Relaxed surfaces of Sc3Ru4Al12 (P63/mmc)

Miller indices refer to the conventional cell with roughly a = 8.6 Å, c = 9.2 Å. A slab's termination, or an adsorbate's site, needn't be the most stable one. Unless it was free, the lattice is the bulk crystal's, which may come from another functional.

A (10-10) slab (24 Al, 8 Ru and 6 Sc atoms), relaxed in RPBE with the first 14 atoms held:
38
Lattice="8.7161 0 0 0 9.5317 0 0 0 21.4435" pbc="T T F"
Al 0 7.149 9.797
Al 2.226 5.502 10.138
Al 6.49 5.502 10.138
Al 2.226 8.795 10.138
Al 6.49 8.795 10.138
Sc 1.834 2.383 10.365
Sc 6.882 2.383 10.365
Al 0 0.298 11.423
Al 4.358 0.736 11.369
Al 4.358 4.029 11.369
Al 0 4.468 11.423
Sc 4.358 7.149 11.822
Al 1.408 7.149 12.236
Al 7.308 7.149 12.236
Sc 1.68 7.149 7.678
Sc 7.036 7.149 7.678
Al 2.206 0.701 7.812
Al 6.51 0.701 7.812
Al 2.206 4.065 7.812
Al 6.51 4.065 7.812
Al 0 2.383 8.062
Al 4.358 2.383 8.458
Ru 0 4.892 8.66
Ru 0 9.405 8.66
Al 4.358 7.149 8.769
Ru 4.358 4.77 8.895
Ru 4.358 9.527 8.895
Ru 2.168 0.046 12.71
Ru 6.548 0.046 12.71
Ru 2.168 4.72 12.71
Ru 6.548 4.72 12.71
Sc 0 2.383 13.305
Al 2.93 2.383 13.267
Al 5.786 2.383 13.267
Al 4.358 4.799 13.914
Al 0 5.37 13.883
Al 0 8.927 13.883
Al 4.358 9.499 13.914

A (10-10) slab (24 Al, 8 Ru and 6 Sc atoms), relaxed in RPBE with the first 20 atoms held:
38
Lattice="8.7161 0 0 0 9.5317 0 0 0 21.4435" pbc="T T F"
Sc 1.68 7.149 6.428
Sc 7.036 7.149 6.428
Al 2.206 0.701 6.562
Al 6.51 0.701 6.562
Al 2.206 4.065 6.562
Al 6.51 4.065 6.562
Al 0 2.383 6.812
Al 4.358 2.383 7.208
Ru 0 4.892 7.41
Ru 0 9.405 7.41
Al 4.358 7.149 7.519
Ru 4.358 4.77 7.645
Ru 4.358 9.527 7.645
Al 0 7.149 8.547
Al 2.226 5.502 8.888
Al 6.49 5.502 8.888
Al 2.226 8.795 8.888
Al 6.49 8.795 8.888
Sc 1.834 2.383 9.115
Sc 6.882 2.383 9.115
Al 0 0.347 9.929
Al 0 4.419 9.929
Al 4.358 0.848 9.984
Al 4.358 3.918 9.984
Sc 4.358 7.149 10.345
Ru 2.157 0.066 11.369
Ru 6.559 0.066 11.369
Ru 2.157 4.7 11.369
Ru 6.559 4.7 11.369
Al 1.9 7.149 11.733
Al 6.816 7.149 11.733
Sc 0 2.383 11.905
Al 2.92 2.383 11.969
Al 5.796 2.383 11.969
Al 4.358 4.909 12.478
Al 0 5.358 12.458
Al 0 8.94 12.458
Al 4.358 9.389 12.478

A (10-10) slab (24 Al, 8 Ru and 6 Sc atoms), relaxed in RPBE with the first 18 atoms held:
38
Lattice="8.7161 0 0 0 9.5317 0 0 0 21.4435" pbc="T T F"
Al 4.358 4.799 6.279
Al 0 5.37 6.311
Al 0 8.927 6.311
Al 4.358 9.499 6.279
Sc 0 2.383 6.889
Al 2.93 2.383 6.927
Al 5.786 2.383 6.927
Ru 2.168 0.046 7.484
Ru 6.548 0.046 7.484
Ru 2.168 4.72 7.484
Ru 6.548 4.72 7.484
Al 1.408 7.149 7.957
Al 7.308 7.149 7.957
Sc 4.358 7.149 8.372
Al 0 0.298 8.77
Al 4.358 0.736 8.824
Al 4.358 4.029 8.824
Al 0 4.468 8.77
Sc 1.957 2.383 9.708
Sc 6.759 2.383 9.708
Al 2.248 5.481 9.962
Al 6.468 5.481 9.962
Al 2.248 8.816 9.962
Al 6.468 8.816 9.962
Al 0 7.149 10.205
Ru 4.358 4.771 11.271
Ru 4.358 9.527 11.271
Al 4.358 7.149 11.421
Ru 0 4.923 11.457
Ru 0 9.375 11.457
Al 4.358 2.383 11.753
Al 0 2.383 11.95
Al 2.189 0.697 12.312
Al 6.527 0.697 12.312
Al 2.189 4.069 12.312
Al 6.527 4.069 12.312
Sc 1.645 7.149 12.403
Sc 7.071 7.149 12.403

A (10-10) slab with N added as an adsorbate (24 Al, 1 N, 8 Ru and 6 Sc atoms), relaxed in RPBE with the first 20 atoms held:
39
Lattice="8.7161 0 0 0 9.5317 0 0 0 21.4435" pbc="T T F"
Sc 1.68 7.149 6.428
Sc 7.036 7.149 6.428
Al 2.206 0.701 6.562
Al 6.51 0.701 6.562
Al 2.206 4.065 6.562
Al 6.51 4.065 6.562
Al 0 2.383 6.812
Al 4.358 2.383 7.208
Ru 0 4.892 7.41
Ru 0 9.405 7.41
Al 4.358 7.149 7.519
Ru 4.358 4.77 7.645
Ru 4.358 9.527 7.645
Al 0 7.149 8.547
Al 2.226 5.502 8.888
Al 6.49 5.502 8.888
Al 2.226 8.795 8.888
Al 6.49 8.795 8.888
Sc 1.834 2.383 9.115
Sc 6.882 2.383 9.115
Al 0 0.316 9.933
Al 0 4.449 9.933
Al 4.358 0.852 9.984
Al 4.358 3.914 9.984
Sc 4.358 7.149 10.438
Ru 2.161 0.091 11.348
Ru 6.556 0.091 11.348
Ru 2.161 4.675 11.348
Ru 6.556 4.675 11.348
Al 1.734 7.149 11.725
Al 6.983 7.149 11.724
Sc 0 2.383 11.859
Al 2.922 2.383 12.019
Al 5.794 2.383 12.019
Al 4.358 4.848 12.508
Al 4.358 9.449 12.508
Al 0 5.283 12.585
Al 0 9.014 12.585
N 0 7.149 12.716

A (10-10) slab with N added as an adsorbate (24 Al, 1 N, 8 Ru and 6 Sc atoms), relaxed in RPBE with the first 18 atoms held:
39
Lattice="8.7161 0 0 0 9.5317 0 0 0 21.4435" pbc="T T F"
Al 4.358 4.799 6.279
Al 0 5.37 6.311
Al 0 8.927 6.311
Al 4.358 9.499 6.279
Sc 0 2.383 6.889
Al 2.93 2.383 6.927
Al 5.786 2.383 6.927
Ru 2.168 0.046 7.484
Ru 6.548 0.046 7.484
Ru 2.168 4.72 7.484
Ru 6.548 4.72 7.484
Al 1.408 7.149 7.957
Al 7.308 7.149 7.957
Sc 4.358 7.149 8.372
Al 0 0.298 8.77
Al 4.358 0.736 8.824
Al 4.358 4.029 8.824
Al 0 4.468 8.77
Sc 1.917 2.377 9.695
Sc 6.8 2.377 9.695
Al 2.235 5.496 9.985
Al 6.481 5.496 9.985
Al 2.241 8.809 9.974
Al 6.476 8.809 9.974
Al 0 7.165 10.263
Ru 4.358 0.009 11.249
Ru 4.358 4.777 11.284
Ru 0 9.477 11.348
Al 4.358 7.166 11.373
Ru 0 4.862 11.501
Al 4.358 2.375 11.715
Al 0 2.382 11.993
Al 2.18 0.716 12.295
Al 6.536 0.716 12.295
Al 2.217 3.978 12.278
Al 6.499 3.978 12.278
Sc 1.649 7.126 12.591
Sc 7.067 7.126 12.591
N 0 6.306 13.142

A (10-10) slab (24 Al, 8 Ru and 6 Sc atoms), relaxed in RPBE with the first 20 atoms held:
38
Lattice="8.7161 0 0 0 9.5317 0 0 0 21.4435" pbc="T T F"
Sc 1.68 7.149 6.428
Sc 7.036 7.149 6.428
Al 2.206 0.701 6.562
Al 6.51 0.701 6.562
Al 2.206 4.065 6.562
Al 6.51 4.065 6.562
Al 0 2.383 6.812
Al 4.358 2.383 7.208
Ru 0 4.892 7.41
Ru 0 9.405 7.41
Al 4.358 7.149 7.519
Ru 4.358 4.77 7.645
Ru 4.358 9.527 7.645
Al 0 7.149 8.547
Al 2.226 5.502 8.888
Al 6.49 5.502 8.888
Al 2.226 8.795 8.888
Al 6.49 8.795 8.888
Sc 1.834 2.383 9.115
Sc 6.882 2.383 9.115
Al 0 0.342 9.928
Al 0 4.423 9.928
Al 4.358 0.853 9.98
Al 4.358 3.913 9.98
Sc 4.358 7.149 10.36
Ru 2.159 0.07 11.367
Ru 6.557 0.07 11.367
Ru 2.159 4.695 11.367
Ru 6.557 4.695 11.367
Al 1.826 7.149 11.624
Al 6.891 7.149 11.623
Sc 0 2.383 11.9
Al 2.921 2.383 11.972
Al 5.796 2.383 11.973
Al 4.358 4.885 12.482
Al 0 5.332 12.466
Al 0 8.965 12.466
Al 4.358 9.412 12.482
